Relaxed point defects in H2C5Si5 (P-3m1)

Each is one defect in a periodic cell, named by the atoms that it adds and removes. Nearby atoms may have rearranged, and its site needn't be the most stable one. Unless it was free, the lattice is the bulk crystal's, which may come from another functional.

One interstitial Si atom (C90H36Si91, charge +2), relaxed in r2SCAN+rVV10:
217
Lattice="9.2417 0 0 4.6209 8.0036 0 0 0 29.9141" pbc="T T T"
H 3.079 1.776 0.804
H 6.157 1.776 0.803
H 9.239 1.775 0.802
H 4.618 4.441 0.804
H 7.697 4.442 0.803
H 10.781 4.442 0.803
H 6.158 7.11 0.802
H 9.239 7.113 0.803
H 12.32 7.111 0.802
C 3.075 1.773 1.908
C 6.155 1.773 1.908
C 9.236 1.773 1.906
C 4.615 4.44 1.908
C 7.696 4.44 1.908
C 10.777 4.44 1.908
C 6.155 7.108 1.907
C 9.236 7.109 1.908
C 12.317 7.109 1.906
Si 1.537 0.886 2.488
Si 4.618 0.886 2.49
Si 7.699 0.886 2.488
Si 3.078 3.553 2.49
Si 6.158 3.553 2.49
Si 9.239 3.553 2.488
Si 4.618 6.221 2.488
Si 7.698 6.221 2.488
Si 10.779 6.222 2.488
C 1.538 0.886 4.378
C 4.619 0.886 4.381
C 7.7 0.886 4.378
C 3.079 3.553 4.381
C 6.159 3.554 4.381
C 9.24 3.554 4.379
C 4.619 6.222 4.379
C 7.699 6.222 4.379
C 10.781 6.222 4.379
Si 1.54 2.665 4.996
Si 4.621 2.666 4.999
Si 7.702 2.666 4.996
Si 3.082 5.335 4.996
Si 6.161 5.335 4.996
Si 9.242 5.334 4.995
Si 4.621 8.002 4.995
Si 7.701 8.002 4.996
Si 10.783 8.002 4.996
C 3.082 0 6.892
C 6.165 0 6.892
C 1.543 2.666 6.892
C 4.623 2.667 6.897
C 7.704 2.666 6.893
C 3.084 5.335 6.892
C 6.163 5.336 6.893
C 9.244 5.335 6.89
C 4.623 8.003 6.893
Si 3.085 1.779 7.505
Si 6.167 1.78 7.505
Si 9.247 1.779 7.501
Si 4.626 4.448 7.505
Si 7.706 4.448 7.498
Si 10.788 4.447 7.497
Si 6.166 7.116 7.501
Si 9.247 7.117 7.497
Si 12.328 7.116 7.501
C 3.087 1.781 9.408
C 6.168 1.782 9.408
C 9.249 1.781 9.408
C 4.628 4.449 9.408
C 7.706 4.449 9.397
C 10.792 4.448 9.395
C 6.167 7.117 9.408
C 9.248 7.121 9.395
C 12.329 7.117 9.408
Si 1.551 0.895 10.015
Si 4.63 0.894 10.024
Si 7.708 0.896 10.012
Si 3.09 3.562 10.024
Si 6.171 3.562 10.024
Si 9.252 3.57 10.002
Si 4.63 6.226 10.014
Si 7.718 6.227 10.003
Si 10.784 6.226 10.002
C 1.55 0.896 11.949
C 4.632 0.896 11.93
C 7.712 0.897 11.945
C 3.091 3.565 11.931
C 6.174 3.565 11.931
C 9.254 3.583 11.905
C 4.631 6.232 11.946
C 7.729 6.225 11.906
C 10.777 6.223 11.906
Si 3.099 1.789 12.541
Si 6.159 1.79 12.54
Si 9.249 1.818 12.458
Si 4.63 4.439 12.54
Si 7.71 4.452 12.531
Si 10.792 4.451 12.529
Si 6.198 7.101 12.465
Si 9.251 7.12 12.529
Si 12.303 7.103 12.457
H 3.083 1.779 14.036
H 6.173 1.777 14.036
H 9.237 1.916 14.005
H 4.627 4.452 14.036
H 7.722 4.458 14.023
H 10.777 4.458 14.021
H 6.286 7.036 14.004
H 12.214 7.05 14.003
H 9.25 7.101 14.021
Si 9.227 0.008 14.823
H 4.615 0.862 15.842
H 3.049 3.57 15.842
H 6.183 3.57 15.842
H 1.316 0.771 15.89
H 7.919 0.761 15.886
H 9.235 3.514 15.874
H 7.662 6.243 15.873
H 10.813 6.246 15.872
H 4.609 6.475 15.891
Si 4.612 0.869 17.33
Si 3.056 3.562 17.33
Si 6.167 3.563 17.331
Si 9.232 3.564 17.365
Si 7.701 6.217 17.365
Si 10.766 6.218 17.364
Si 1.519 0.881 17.475
Si 7.703 0.881 17.479
Si 4.611 6.235 17.474
C 3.07 1.774 17.934
C 6.149 1.774 17.934
C 4.609 4.439 17.934
C 9.229 1.783 18.002
C 7.691 4.442 17.969
C 10.769 4.443 17.967
C 6.157 7.104 18
C 9.23 7.108 17.967
C 12.303 7.106 18
Si 3.075 1.777 19.871
Si 6.15 1.778 19.873
Si 9.234 1.786 19.913
Si 4.612 4.441 19.872
Si 7.695 4.445 19.874
Si 10.772 4.445 19.873
Si 6.161 7.107 19.912
Si 9.234 7.109 19.874
Si 12.306 7.106 19.913
C 1.538 0.89 20.497
C 4.615 0.889 20.479
C 7.692 0.891 20.496
C 3.075 3.556 20.479
C 6.154 3.556 20.479
C 9.236 3.563 20.501
C 4.615 6.22 20.497
C 7.701 6.221 20.501
C 10.771 6.221 20.5
Si 1.54 0.891 22.403
Si 4.618 0.891 22.391
Si 7.695 0.892 22.403
Si 3.079 3.557 22.391
Si 6.157 3.557 22.391
Si 9.238 3.562 22.401
Si 4.618 6.222 22.404
Si 7.702 6.223 22.401
Si 10.776 6.224 22.401
C 3.082 0.002 23.004
C 6.158 0.002 23.004
C 9.241 0.002 23.003
C 4.62 2.67 23
C 7.699 2.672 23.004
C 10.782 2.672 23.004
C 6.162 5.336 23.004
C 9.241 5.338 23.013
C 12.32 5.336 23.004
Si 0.001 0.003 24.904
Si 3.083 0.003 24.905
Si 6.161 0.003 24.905
Si 1.543 2.671 24.905
Si 4.622 2.671 24.902
Si 7.702 2.672 24.905
Si 3.082 5.337 24.905
Si 6.163 5.337 24.905
Si 9.243 5.339 24.909
C 3.085 1.784 25.518
C 6.164 1.784 25.518
C 9.245 1.784 25.517
C 4.624 4.451 25.518
C 7.705 4.451 25.521
C 10.786 4.451 25.521
C 6.165 7.119 25.517
C 9.245 7.12 25.521
C 12.325 7.119 25.517
Si 3.086 1.784 27.413
Si 6.165 1.785 27.413
Si 9.246 1.784 27.412
Si 4.626 4.452 27.413
Si 7.706 4.452 27.415
Si 10.787 4.452 27.415
Si 6.166 7.12 27.412
Si 9.246 7.121 27.415
Si 12.327 7.12 27.412
C 1.547 0.897 27.99
C 4.628 0.898 27.993
C 7.708 0.897 27.989
C 3.088 3.565 27.992
C 6.168 3.565 27.992
C 9.249 3.565 27.992
C 4.628 6.233 27.99
C 7.708 6.233 27.992
C 10.789 6.233 27.992
H 1.544 0.894 29.094
H 4.625 0.897 29.097
H 7.707 0.894 29.094
H 3.087 3.561 29.097
H 6.163 3.561 29.097
H 9.246 3.559 29.096
H 4.625 6.232 29.094
H 7.703 6.232 29.097
H 10.789 6.232 29.096

One interstitial Si atom (C90H36Si91, charge +4), loosely relaxed in r2SCAN+rVV10:
217
Lattice="9.2417 0 0 4.6209 8.0036 0 0 0 29.9141" pbc="T T T"
H 3.078 1.775 0.802
H 6.165 1.774 0.802
H 9.242 1.775 0.805
H 4.621 4.448 0.802
H 7.704 4.446 0.802
H 10.78 4.446 0.801
H 6.16 7.113 0.804
H 9.242 7.109 0.801
H 12.324 7.113 0.804
C 3.079 1.774 1.907
C 6.16 1.774 1.907
C 9.24 1.774 1.91
C 4.619 4.443 1.906
C 7.7 4.443 1.906
C 10.78 4.443 1.906
C 6.159 7.11 1.91
C 9.24 7.109 1.906
C 12.321 7.11 1.909
Si 1.541 0.887 2.483
Si 4.621 0.887 2.479
Si 7.702 0.887 2.484
Si 3.081 3.556 2.479
Si 6.162 3.555 2.48
Si 9.242 3.556 2.481
Si 4.621 6.223 2.483
Si 7.702 6.223 2.481
Si 10.782 6.223 2.481
C 1.543 0.889 4.384
C 4.624 0.889 4.379
C 7.703 0.889 4.385
C 3.083 3.557 4.379
C 6.164 3.557 4.379
C 9.244 3.558 4.382
C 4.623 6.224 4.384
C 7.705 6.224 4.381
C 10.784 6.224 4.382
Si 0.005 0.002 4.985
Si 3.087 0.001 4.984
Si 6.164 0.001 4.985
Si 1.545 2.671 4.984
Si 4.625 2.669 4.98
Si 7.706 2.671 4.985
Si 3.084 5.336 4.984
Si 6.167 5.336 4.984
Si 9.247 5.338 4.987
C 0.006 0.003 6.9
C 3.09 0.003 6.897
C 6.165 0.004 6.898
C 1.548 2.673 6.897
C 4.627 2.671 6.887
C 7.706 2.673 6.897
C 3.086 5.336 6.897
C 6.169 5.336 6.897
C 9.248 5.339 6.901
Si 3.093 1.786 7.483
Si 6.165 1.787 7.484
Si 9.251 1.789 7.478
Si 4.63 4.446 7.484
Si 7.712 4.453 7.494
Si 10.79 4.452 7.494
Si 6.174 7.117 7.477
Si 9.251 7.118 7.494
Si 12.327 7.116 7.479
C 3.099 1.79 9.4
C 6.163 1.791 9.4
C 9.252 1.791 9.409
C 4.632 4.442 9.399
C 7.712 4.453 9.424
C 10.793 4.453 9.425
C 6.177 7.117 9.407
C 9.252 7.121 9.425
C 12.328 7.118 9.409
Si 1.567 0.905 9.953
Si 4.633 0.9 10.022
Si 7.699 0.907 9.954
Si 3.095 3.564 10.021
Si 6.173 3.565 10.021
Si 9.254 3.576 10.011
Si 4.635 6.215 9.953
Si 7.722 6.229 10.013
Si 10.786 6.229 10.013
C 1.565 0.906 11.9
C 4.636 0.902 11.94
C 7.706 0.907 11.896
C 3.097 3.567 11.938
C 6.175 3.567 11.938
C 4.636 6.222 11.896
C 9.257 3.57 11.978
C 7.718 6.235 11.98
C 10.799 6.237 11.978
Si 9.254 1.775 12.328
Si 6.161 7.129 12.33
Si 12.348 7.131 12.333
Si 3.106 1.795 12.539
Si 6.16 1.795 12.538
Si 4.633 4.438 12.536
Si 7.695 4.444 12.577
Si 10.816 4.445 12.577
Si 9.256 7.146 12.578
H 9.246 1.362 14.026
H 3.042 1.757 14.033
H 6.224 1.756 14.032
H 4.632 4.51 14.031
H 5.803 7.326 14.026
H 12.683 7.322 14.024
H 7.69 4.441 14.066
H 10.811 4.444 14.066
H 9.253 7.141 14.066
Si 9.237 0.003 14.955
H 4.61 0.862 15.842
H 3.051 3.56 15.842
H 6.174 3.563 15.843
H 1.179 0.679 15.885
H 8.06 0.677 15.884
H 9.232 3.492 15.877
H 7.639 6.248 15.877
H 10.823 6.247 15.875
H 4.618 6.642 15.884
Si 4.608 0.857 17.331
Si 3.047 3.559 17.331
Si 6.169 3.559 17.331
Si 9.229 3.566 17.372
Si 7.704 6.207 17.372
Si 10.756 6.208 17.369
Si 1.515 0.873 17.581
Si 7.7 0.874 17.583
Si 4.609 6.229 17.583
C 3.065 1.767 17.931
C 6.144 1.769 17.933
C 4.606 4.432 17.932
C 9.226 1.782 18.015
C 7.687 4.436 17.974
C 10.766 4.437 17.972
C 6.158 7.096 18.014
C 9.227 7.101 17.971
C 12.297 7.097 18.01
Si 3.076 1.774 19.898
Si 6.14 1.775 19.9
Si 4.609 4.429 19.899
Si 7.69 4.439 19.891
Si 10.768 4.439 19.889
Si 9.23 7.103 19.889
Si 9.23 1.788 19.958
Si 6.164 7.097 19.958
Si 12.297 7.097 19.957
C 1.534 0.885 20.504
C 4.61 0.883 20.486
C 7.687 0.886 20.503
C 3.07 3.55 20.486
C 6.15 3.55 20.487
C 9.231 3.561 20.512
C 4.611 6.213 20.504
C 7.7 6.213 20.512
C 10.765 6.214 20.511
Si 1.537 0.888 22.435
Si 4.613 0.887 22.418
Si 7.689 0.888 22.435
Si 3.074 3.552 22.418
Si 6.152 3.552 22.418
Si 9.233 3.559 22.428
Si 4.613 6.215 22.435
Si 7.699 6.218 22.428
Si 10.77 6.218 22.428
C 4.615 2.666 23.012
C 7.695 2.668 23.016
C 10.777 2.669 23.015
C 6.157 5.331 23.016
C 9.237 5.334 23.026
C 12.315 5.331 23.015
C 7.699 8.001 23.015
C 10.774 8.001 23.015
C 13.857 8.001 23.013
Si 3.079 0 24.929
Si 6.156 0 24.929
Si 9.238 -0.001 24.929
Si 4.617 2.667 24.926
Si 7.696 2.668 24.929
Si 10.78 2.668 24.929
Si 6.158 5.333 24.929
Si 9.238 5.335 24.933
Si 12.318 5.333 24.929
C 3.08 1.78 25.531
C 6.159 1.78 25.531
C 9.24 1.781 25.528
C 4.619 4.447 25.531
C 7.7 4.448 25.533
C 10.781 4.448 25.533
C 6.16 7.115 25.528
C 9.24 7.116 25.533
C 12.32 7.115 25.528
Si 3.081 1.781 27.431
Si 6.161 1.781 27.431
Si 9.242 1.781 27.43
Si 4.621 4.448 27.431
Si 7.701 4.449 27.434
Si 10.782 4.449 27.434
Si 6.161 7.117 27.43
Si 9.241 7.117 27.434
Si 12.322 7.117 27.43
C 1.542 0.894 28.001
C 4.623 0.895 28.005
C 7.704 0.894 28.001
C 3.083 3.562 28.004
C 6.163 3.562 28.004
C 9.244 3.561 28.004
C 4.623 6.23 28.001
C 7.703 6.23 28.004
C 10.785 6.23 28.003
H 1.539 0.891 29.107
H 4.621 0.895 29.11
H 7.703 0.891 29.106
H 3.083 3.558 29.11
H 6.159 3.558 29.11
H 9.241 3.556 29.109
H 4.621 6.229 29.106
H 7.698 6.229 29.109
H 10.785 6.229 29.108

One interstitial Si atom (C90H36Si91, charge -2), loosely relaxed in r2SCAN+rVV10:
217
Lattice="9.2417 0 0 4.6209 8.0036 0 0 0 29.9141" pbc="T T T"
H 11.011 7.654 0.134
Si 12.486 7.478 0.433
H 3.127 1.798 1.046
H 6.244 1.807 1.08
H 9.264 1.801 1.096
H 4.681 4.52 1.059
H 7.75 4.476 1.057
H 10.817 4.513 1.056
H 6.164 7.134 1.072
H 9.316 7.131 1.078
C 3.128 1.81 2.151
C 6.208 1.819 2.183
C 9.294 1.825 2.199
C 4.671 4.484 2.163
C 7.747 4.48 2.163
C 10.824 4.488 2.161
C 6.199 7.143 2.177
C 9.282 7.141 2.18
C 12.362 7.137 2.269
Si 1.59 0.925 2.747
Si 4.673 0.922 2.742
Si 3.129 3.597 2.728
Si 6.207 3.594 2.75
Si 7.746 6.262 2.749
Si 7.75 0.923 2.775
Si 9.294 3.601 2.754
Si 4.655 6.262 2.776
Si 10.836 6.268 2.771
C 1.592 0.924 4.634
C 4.671 0.925 4.631
C 3.129 3.595 4.621
C 6.214 3.601 4.637
C 9.29 3.604 4.641
C 7.748 6.259 4.636
C 7.753 0.943 4.663
C 4.68 6.257 4.659
C 10.82 6.258 4.659
Si 3.132 0.037 5.247
Si 1.589 2.708 5.242
Si 4.674 2.708 5.24
Si 3.131 5.376 5.248
Si 0.054 0.043 5.258
Si 6.213 0.041 5.253
Si 7.757 2.718 5.265
Si 6.217 5.377 5.266
Si 9.287 5.378 5.263
C 0.054 0.043 7.143
C 3.134 0.042 7.136
C 6.213 0.043 7.14
C 1.593 2.711 7.133
C 4.673 2.711 7.131
C 7.754 2.718 7.149
C 3.133 5.375 7.138
C 6.217 5.377 7.149
C 9.29 5.377 7.149
Si 3.136 1.824 7.744
Si 6.217 1.825 7.748
Si 9.294 1.824 7.747
Si 4.676 4.491 7.749
Si 10.837 4.491 7.749
Si 6.215 7.158 7.749
Si 9.298 7.16 7.75
Si 12.378 7.159 7.747
Si 7.754 4.492 7.76
C 3.137 1.826 9.632
C 6.216 1.826 9.635
C 9.299 1.827 9.636
C 4.677 4.492 9.637
C 7.758 4.495 9.646
C 10.838 4.492 9.636
C 6.219 7.162 9.638
C 9.298 7.162 9.637
C 12.378 7.161 9.635
Si 7.759 0.938 10.249
Si 1.6 0.94 10.253
Si 4.678 0.938 10.252
Si 3.138 3.605 10.252
Si 6.219 3.605 10.255
Si 9.301 3.606 10.257
Si 4.678 6.273 10.25
Si 7.762 6.276 10.258
Si 10.839 6.273 10.252
C 1.6 0.94 12.145
C 4.681 0.941 12.144
C 7.762 0.94 12.142
C 3.141 3.608 12.144
C 6.221 3.608 12.147
C 9.301 3.608 12.149
C 4.681 6.276 12.143
C 10.842 6.276 12.144
C 7.76 6.277 12.15
Si 3.137 1.827 12.746
Si 6.219 1.826 12.746
Si 9.298 1.826 12.748
Si 4.678 4.495 12.748
Si 10.84 4.495 12.747
Si 9.299 7.163 12.747
Si 12.38 7.162 12.745
Si 7.758 4.495 12.751
Si 6.217 7.162 12.75
H 3.132 1.818 14.228
H 6.213 1.813 14.228
H 9.291 1.813 14.23
H 4.668 4.486 14.23
H 7.751 4.484 14.233
H 10.836 4.487 14.229
H 6.207 7.155 14.231
H 9.297 7.156 14.229
H 12.374 7.154 14.227
H 1.514 0.85 15.689
H 4.6 0.849 15.686
H 7.679 0.85 15.689
H 3.057 3.519 15.686
H 6.14 3.519 15.688
H 9.217 3.516 15.689
H 4.596 6.19 15.688
H 7.677 6.185 15.689
H 10.762 6.188 15.686
Si 1.511 0.841 17.17
Si 4.593 0.841 17.167
Si 7.672 0.841 17.17
Si 3.053 3.51 17.168
Si 6.132 3.51 17.169
Si 9.213 3.51 17.171
Si 4.591 6.178 17.169
Si 7.673 6.177 17.17
Si 10.754 6.178 17.167
C 3.05 1.728 17.77
C 6.129 1.728 17.773
C 9.209 1.728 17.774
C 4.589 4.396 17.772
C 7.669 4.396 17.774
C 10.751 4.396 17.771
C 6.129 7.063 17.773
C 9.211 7.063 17.771
C 12.29 7.063 17.775
Si 3.049 1.73 19.66
Si 6.13 1.73 19.664
Si 9.212 1.731 19.665
Si 4.59 4.398 19.663
Si 7.671 4.398 19.666
Si 10.75 4.397 19.662
Si 6.131 7.066 19.664
Si 9.21 7.065 19.662
Si 12.291 7.066 19.666
C 1.512 0.843 20.281
C 4.591 0.842 20.278
C 7.673 0.844 20.283
C 3.051 3.511 20.277
C 6.132 3.511 20.282
C 9.213 3.511 20.284
C 4.593 6.178 20.282
C 7.672 6.179 20.285
C 10.751 6.178 20.281
Si 1.512 0.845 22.166
Si 4.592 0.845 22.163
Si 7.672 0.846 22.168
Si 3.052 3.513 22.161
Si 6.131 3.513 22.168
Si 9.214 3.514 22.17
Si 4.592 6.18 22.168
Si 7.673 6.181 22.171
Si 10.753 6.181 22.168
C 1.517 2.626 22.774
C 4.59 2.624 22.771
C 7.674 2.629 22.78
C 6.135 5.294 22.782
C 9.215 5.295 22.786
C 12.295 5.293 22.774
C 7.676 7.963 22.779
C 10.754 7.962 22.777
C 13.837 7.962 22.776
Si 1.519 2.629 24.658
Si 4.589 2.626 24.653
Si 7.674 2.631 24.664
Si 6.133 5.296 24.669
Si 9.217 5.297 24.673
Si 12.296 5.294 24.659
Si 7.678 7.967 24.666
Si 10.756 7.965 24.662
Si 13.837 7.964 24.66
C 3.056 1.742 25.292
C 6.127 1.749 25.265
C 9.225 1.748 25.263
C 4.595 4.399 25.269
C 7.677 4.411 25.295
C 10.76 4.403 25.279
C 6.143 7.083 25.275
C 9.217 7.082 25.285
C 12.297 7.076 25.27
Si 6.135 1.741 27.146
Si 9.219 1.739 27.141
Si 3.055 1.736 27.186
Si 4.602 4.4 27.151
Si 7.678 4.407 27.186
Si 10.76 4.402 27.164
Si 6.14 7.071 27.16
Si 9.223 7.073 27.174
Si 12.308 7.072 27.164
C 7.677 0.873 27.665
C 4.621 6.163 27.688
C 10.761 6.171 27.72
C 1.511 0.849 27.751
C 4.604 0.852 27.755
C 3.063 3.52 27.756
C 6.137 3.514 27.753
C 9.224 3.513 27.755
C 7.683 6.19 27.762
H 7.719 0.938 28.776
H 4.585 6.189 28.796
H 10.764 6.176 28.823
H 1.455 0.834 28.856
H 4.641 0.853 28.86
H 3.071 3.545 28.861
H 6.113 3.503 28.858
H 9.228 3.489 28.86
H 7.67 6.202 28.868

One interstitial Si atom (C90H36Si91, charge +1, atomic moments summing to 0.4 μB), relaxed in r2SCAN+rVV10:
217
Lattice="9.2417 0 0 4.6209 8.0036 0 0 0 29.9141" pbc="T T T"
H 3.108 1.767 0.807
H 6.187 1.768 0.807
H 9.269 1.766 0.805
H 4.648 4.433 0.807
H 7.727 4.433 0.806
H 10.81 4.433 0.806
H 6.187 7.102 0.806
H 9.268 7.103 0.806
H 12.35 7.102 0.805
C 3.105 1.763 1.912
C 6.186 1.764 1.912
C 9.267 1.763 1.909
C 4.646 4.431 1.912
C 7.726 4.431 1.911
C 10.807 4.431 1.91
C 6.186 7.099 1.91
C 9.267 7.099 1.911
C 12.347 7.099 1.91
Si 1.567 0.876 2.493
Si 4.648 0.876 2.495
Si 7.729 0.876 2.493
Si 3.108 3.544 2.494
Si 6.188 3.544 2.495
Si 9.269 3.544 2.493
Si 4.648 6.212 2.494
Si 7.729 6.212 2.494
Si 10.81 6.212 2.493
C 1.569 0.876 4.383
C 4.651 0.876 4.385
C 7.732 0.876 4.382
C 3.11 3.544 4.384
C 6.191 3.544 4.385
C 9.271 3.543 4.382
C 4.65 6.212 4.383
C 7.731 6.212 4.383
C 10.812 6.212 4.382
Si 1.572 2.656 5.005
Si 4.652 2.656 5.007
Si 7.734 2.655 5.004
Si 3.113 5.325 5.005
Si 6.193 5.325 5.005
Si 9.274 5.324 5.003
Si 4.653 7.992 5.004
Si 7.733 7.992 5.005
Si 10.815 7.992 5.004
C 1.575 2.655 6.898
C 4.655 2.656 6.901
C 7.737 2.654 6.897
C 3.116 5.324 6.898
C 6.195 5.324 6.898
C 9.277 5.324 6.894
C 4.655 7.991 6.898
C 7.735 7.992 6.897
C 10.819 7.992 6.896
Si 3.116 1.767 7.518
Si 6.199 1.768 7.516
Si 9.28 1.767 7.516
Si 4.658 4.437 7.518
Si 7.739 4.435 7.51
Si 10.82 4.436 7.511
Si 6.198 7.105 7.516
Si 9.281 7.105 7.509
Si 12.361 7.104 7.516
C 3.119 1.767 9.414
C 6.202 1.769 9.411
C 9.284 1.766 9.416
C 4.661 4.437 9.414
C 7.742 4.434 9.401
C 10.825 4.435 9.404
C 6.202 7.104 9.415
C 9.285 7.108 9.399
C 12.365 7.104 9.416
Si 1.585 0.878 10.041
Si 4.664 0.881 10.033
Si 7.743 0.882 10.031
Si 3.124 3.548 10.036
Si 6.206 3.55 10.034
Si 9.286 3.552 10.023
Si 4.667 6.214 10.038
Si 7.753 6.213 10.017
Si 10.821 6.214 10.023
C 4.668 0.882 11.931
C 7.746 0.882 11.947
C 3.128 3.549 11.934
C 6.209 3.55 11.933
C 9.292 3.557 11.923
C 7.766 6.209 11.9
C 10.822 6.212 11.924
C 1.589 0.877 11.969
C 4.67 6.216 11.96
Si 6.196 1.774 12.545
Si 9.281 1.783 12.509
Si 4.665 4.425 12.55
Si 7.747 4.44 12.537
Si 10.829 4.435 12.542
Si 6.234 7.082 12.527
Si 9.284 7.103 12.534
Si 12.355 7.1 12.505
Si 3.136 1.774 12.551
H 3.14 1.776 14.042
H 6.201 1.766 14.035
H 9.211 1.904 14.048
H 4.661 4.423 14.04
H 10.823 4.436 14.031
H 7.744 4.452 14.026
H 6.41 6.945 14.024
H 9.27 7.096 14.023
H 12.227 7.079 14.042
Si 9.239 0.016 14.914
H 4.59 0.913 15.874
H 1.637 0.953 15.855
H 7.46 1.052 15.876
H 3.044 3.565 15.869
H 6.116 3.554 15.872
H 9.204 3.588 15.858
H 4.628 6.089 15.853
H 7.676 6.233 15.86
H 10.721 6.227 15.856
Si 9.198 3.58 17.349
Si 10.729 6.232 17.347
Si 1.51 0.909 17.391
Si 4.579 0.903 17.363
Si 7.627 0.923 17.372
Si 3.037 3.57 17.358
Si 6.115 3.566 17.362
Si 4.579 6.218 17.383
Si 7.668 6.231 17.351
C 9.192 1.789 17.935
C 6.116 7.123 17.942
C 12.276 7.129 17.929
C 3.043 1.794 17.976
C 6.097 1.797 17.996
C 4.572 4.448 17.979
C 7.654 4.455 17.964
C 10.736 4.457 17.963
C 9.196 7.124 17.965
Si 3.042 1.791 19.874
Si 6.111 1.793 19.879
Si 9.198 1.791 19.859
Si 4.577 4.453 19.875
Si 7.658 4.456 19.863
Si 10.74 4.457 19.861
Si 6.12 7.124 19.863
Si 9.2 7.125 19.863
Si 12.279 7.127 19.856
C 1.499 0.901 20.481
C 4.578 0.898 20.497
C 7.661 0.902 20.481
C 3.038 3.57 20.494
C 6.122 3.572 20.496
C 9.202 3.568 20.482
C 4.58 6.239 20.481
C 7.661 6.237 20.484
C 10.744 6.238 20.482
Si 1.503 0.901 22.38
Si 4.583 0.9 22.386
Si 7.666 0.901 22.379
Si 3.044 3.569 22.385
Si 6.124 3.571 22.386
Si 9.205 3.568 22.377
Si 4.584 6.239 22.381
Si 7.664 6.238 22.379
Si 10.747 6.238 22.378
C 3.045 0.013 23.001
C 6.129 0.014 22.999
C 9.208 0.015 23
C 4.587 2.681 23.003
C 7.669 2.681 22.999
C 10.747 2.681 22.999
C 9.208 5.35 22.995
C 6.127 5.351 23.001
C 12.289 5.351 22.999
Si 3.049 0.013 24.893
Si 6.131 0.013 24.891
Si 9.211 0.013 24.893
Si 4.59 2.681 24.894
Si 7.671 2.68 24.892
Si 10.751 2.68 24.892
Si 6.129 5.35 24.893
Si 9.211 5.349 24.889
Si 12.292 5.35 24.892
C 3.052 1.793 25.515
C 6.133 1.793 25.515
C 9.213 1.793 25.515
C 4.592 4.462 25.516
C 7.673 4.462 25.512
C 10.754 4.462 25.512
C 6.133 7.13 25.516
C 9.214 7.129 25.513
C 12.294 7.129 25.515
Si 3.054 1.793 27.404
Si 6.135 1.793 27.404
Si 9.216 1.793 27.404
Si 4.595 4.461 27.405
Si 7.675 4.461 27.402
Si 10.756 4.461 27.402
Si 6.135 7.129 27.405
Si 9.216 7.128 27.402
Si 12.296 7.129 27.405
C 1.517 0.906 27.989
C 4.597 0.905 27.987
C 7.678 0.906 27.988
C 3.057 3.574 27.987
C 6.138 3.574 27.987
C 9.218 3.574 27.986
C 4.597 6.241 27.989
C 7.678 6.241 27.987
C 10.758 6.241 27.986
H 1.514 0.903 29.093
H 4.595 0.901 29.092
H 7.676 0.903 29.093
H 3.053 3.572 29.092
H 6.138 3.572 29.092
H 9.216 3.572 29.09
H 4.595 6.239 29.094
H 7.677 6.237 29.091
H 10.755 6.238 29.091
